Relaxed surfaces of FeNi2 (P-3m1)

Miller indices refer to the conventional cell with roughly a = 2.5 Å, c = 6.1 Å. A slab's termination, or an adsorbate's site, needn't be the most stable one. Unless it was free, the lattice is the bulk crystal's, which may come from another functional.

A (0001) slab (2 Fe and 4 Ni atoms, net moment 8.1 μB), relaxed in RPBE:
6
Lattice="2.533 0 0 -1.2665 2.1937 0 0 0 24.4945" pbc="T T F"
Ni 1.267 0.731 7.1
Fe 0 0 9.129
Ni 0 1.462 11.202
Ni 1.267 0.731 13.292
Fe 0 0 15.365
Ni 0 1.462 17.395

A (0001) slab with O added as an adsorbate (14 Fe, 28 Ni and 1 O atoms, net moment 56.2 μB), relaxed in RPBE with the first 21 atoms held:
43
Lattice="-1.2665 6.581 0 -6.3326 2.1937 0 0 0 24.4945" pbc="T T F"
Ni -1.267 0.731 5.85
Ni -5.066 2.925 5.85
Ni -2.533 2.925 5.85
Ni -6.333 5.119 5.85
Ni -3.8 5.119 5.85
Ni -1.267 5.119 5.85
Ni -5.066 7.312 5.85
Fe 0 0 7.879
Fe -3.8 2.194 7.879
Fe -1.267 2.194 7.879
Fe -5.066 4.387 7.879
Fe -2.533 4.387 7.879
Fe -6.333 6.581 7.879
Fe -3.8 6.581 7.879
Ni -2.533 1.462 9.952
Ni -6.333 3.656 9.952
Ni -3.8 3.656 9.952
Ni -1.267 3.656 9.952
Ni -5.066 5.85 9.952
Ni -2.533 5.85 9.952
Ni -6.333 8.043 9.952
Ni -5.066 2.923 12.041
Ni -2.531 2.926 12.041
Ni -6.334 5.115 12.038
Ni -3.801 5.12 12.041
Ni -1.269 5.121 12.038
Ni -5.063 7.313 12.038
Ni -1.267 0.731 12.05
Fe -3.791 2.192 14.099
Fe -1.266 2.196 14.126
Fe -5.071 4.381 14.099
Fe -2.536 4.395 14.099
Fe -6.333 6.581 14.087
Fe -3.802 6.58 14.126
Fe -7.597 8.773 14.126
Ni -3.8 3.656 16.104
Ni -1.278 3.709 16.111
Ni -5.106 5.814 16.111
Ni -6.281 8.027 16.111
Ni -2.555 1.461 16.242
Ni -6.323 3.676 16.242
Ni -2.521 5.831 16.242
O -1.267 0.731 17.375

A (0001) slab with O added as an adsorbate (14 Fe, 28 Ni and 1 O atoms, net moment 56.4 μB), relaxed in RPBE with the first 21 atoms held:
43
Lattice="-1.2665 6.581 0 -6.3326 2.1937 0 0 0 24.4945" pbc="T T F"
Ni -1.267 0.731 5.85
Ni -5.066 2.925 5.85
Ni -2.533 2.925 5.85
Ni -6.333 5.119 5.85
Ni -3.8 5.119 5.85
Ni -1.267 5.119 5.85
Ni -5.066 7.312 5.85
Fe 0 0 7.879
Fe -3.8 2.194 7.879
Fe -1.267 2.194 7.879
Fe -5.066 4.387 7.879
Fe -2.533 4.387 7.879
Fe -6.333 6.581 7.879
Fe -3.8 6.581 7.879
Ni -2.533 1.462 9.952
Ni -6.333 3.656 9.952
Ni -3.8 3.656 9.952
Ni -1.267 3.656 9.952
Ni -5.066 5.85 9.952
Ni -2.533 5.85 9.952
Ni -6.333 8.043 9.952
Ni -1.268 0.73 12.043
Ni -5.067 2.926 12.043
Ni -2.533 2.925 12.043
Ni -6.334 5.119 12.043
Ni -3.799 5.117 12.043
Ni -1.265 5.118 12.043
Ni -5.065 7.314 12.043
Fe 0 0 14.105
Fe -3.803 2.191 14.109
Fe -1.262 2.192 14.109
Fe -5.08 4.388 14.114
Fe -2.533 4.392 14.109
Fe -6.325 6.592 14.114
Fe -3.794 6.569 14.114
Ni -2.574 1.477 16.113
Ni -1.259 3.613 16.113
Ni -3.766 3.684 16.113
Ni -5.066 5.85 16.12
Ni -6.341 3.702 16.239
Ni -2.569 5.82 16.239
Ni -6.288 8.027 16.239
O 0 0 17.332
